Relaxed structures: P63/mmc Ti(0001) on R-3m Ba3V2O8(0001)

4 cells of Ti(0001) on 1 of Ba3V2O8(0001), with [1-210] along [1-210]; the film is strained by −1.9% and −1.9% in the plane and +1.2% along its normal. The learned potential PET-MAD placed the film on the substrate, for up to three pairs of terminations. DFT then relaxed up to 6 Å on each side of the interface, with the rest of the substrate held and the rest of the film rigid, and the same atoms of each slab alone.

The interface (Ba9O24Ti20V6), relaxed in r2SCAN+rVV10:
59
Lattice="5.7508 0 0 -2.8754 4.9803 0 0 0 44.8" pbc="T T F"
Ba -2.87 4.979 7.023
O 2.853 0.064 7.472
O 4.268 2.442 7.482
O 1.503 2.477 7.486
V 2.876 1.658 8.073
O 2.874 4.974 9.49
Ba 0.001 3.327 9.563
O 2.877 1.642 9.785
V 0 0 11.2
O 0 1.615 11.767
O -1.476 4.173 11.767
O 1.476 4.173 11.767
Ba 2.875 1.66 12.341
Ba 0 3.32 13.973
O 1.399 0.808 14.547
O 4.352 0.808 14.547
O 2.875 3.365 14.547
V 0 0 15.13
O 0 3.32 16.575
Ba 2.875 1.66 16.705
O 0 0 16.834
V 0 3.32 18.279
O -1.399 2.512 18.862
O 1.399 2.512 18.862
O 0 4.936 18.862
Ba 0 0 19.437
Ba 2.875 1.66 21.068
O 0 1.705 21.642
O -1.399 4.128 21.642
O 1.399 4.128 21.642
V 0 3.318 22.182
Ba -0.015 0.142 23.899
O 2.886 1.555 23.918
O 0.011 3.214 23.861
V 2.87 1.722 25.641
O 1.419 0.924 26.304
O 4.316 0.925 26.316
Ba -0.011 3.422 26.257
O 2.869 3.388 26.253
Ti 1.47 0.965 28.29
Ti 4.258 0.96 28.299
Ti 2.861 3.382 28.274
Ti -0.012 3.433 28.906
Ti -0.014 0.097 30.675
Ti 2.858 0.169 30.833
Ti 1.479 2.563 30.822
Ti 4.236 2.562 30.819
Ti 1.419 0.935 33.132
Ti 4.294 0.935 33.132
Ti -0.019 3.425 33.132
Ti 2.856 3.425 33.132
Ti -0.019 0.104 35.518
Ti 2.857 0.104 35.518
Ti -1.456 2.594 35.518
Ti 1.419 2.594 35.518
Ti 1.414 0.928 37.713
Ti 4.289 0.928 37.713
Ti -0.024 3.418 37.713
Ti 2.851 3.418 37.713

The strained slab of P63/mmc Ti(0001) alone (Ti20), relaxed in r2SCAN+rVV10:
20
Lattice="5.7508 0 0 -2.8754 4.9803 0 0 0 22.4" pbc="T T F"
Ti 1.408 0.937 6.623
Ti 4.283 0.937 6.62
Ti -0.03 3.428 6.619
Ti 2.844 3.428 6.621
Ti -0.02 0.102 8.802
Ti 2.856 0.101 8.801
Ti -1.458 2.592 8.8
Ti 1.417 2.592 8.802
Ti 1.421 0.93 11.199
Ti 4.296 0.93 11.199
Ti -0.017 3.42 11.199
Ti 2.859 3.42 11.199
Ti -0.017 0.099 13.585
Ti 2.859 0.099 13.585
Ti -1.454 2.589 13.585
Ti 1.421 2.589 13.585
Ti 1.416 0.923 15.78
Ti 4.291 0.923 15.78
Ti -0.022 3.413 15.78
Ti 2.854 3.413 15.78
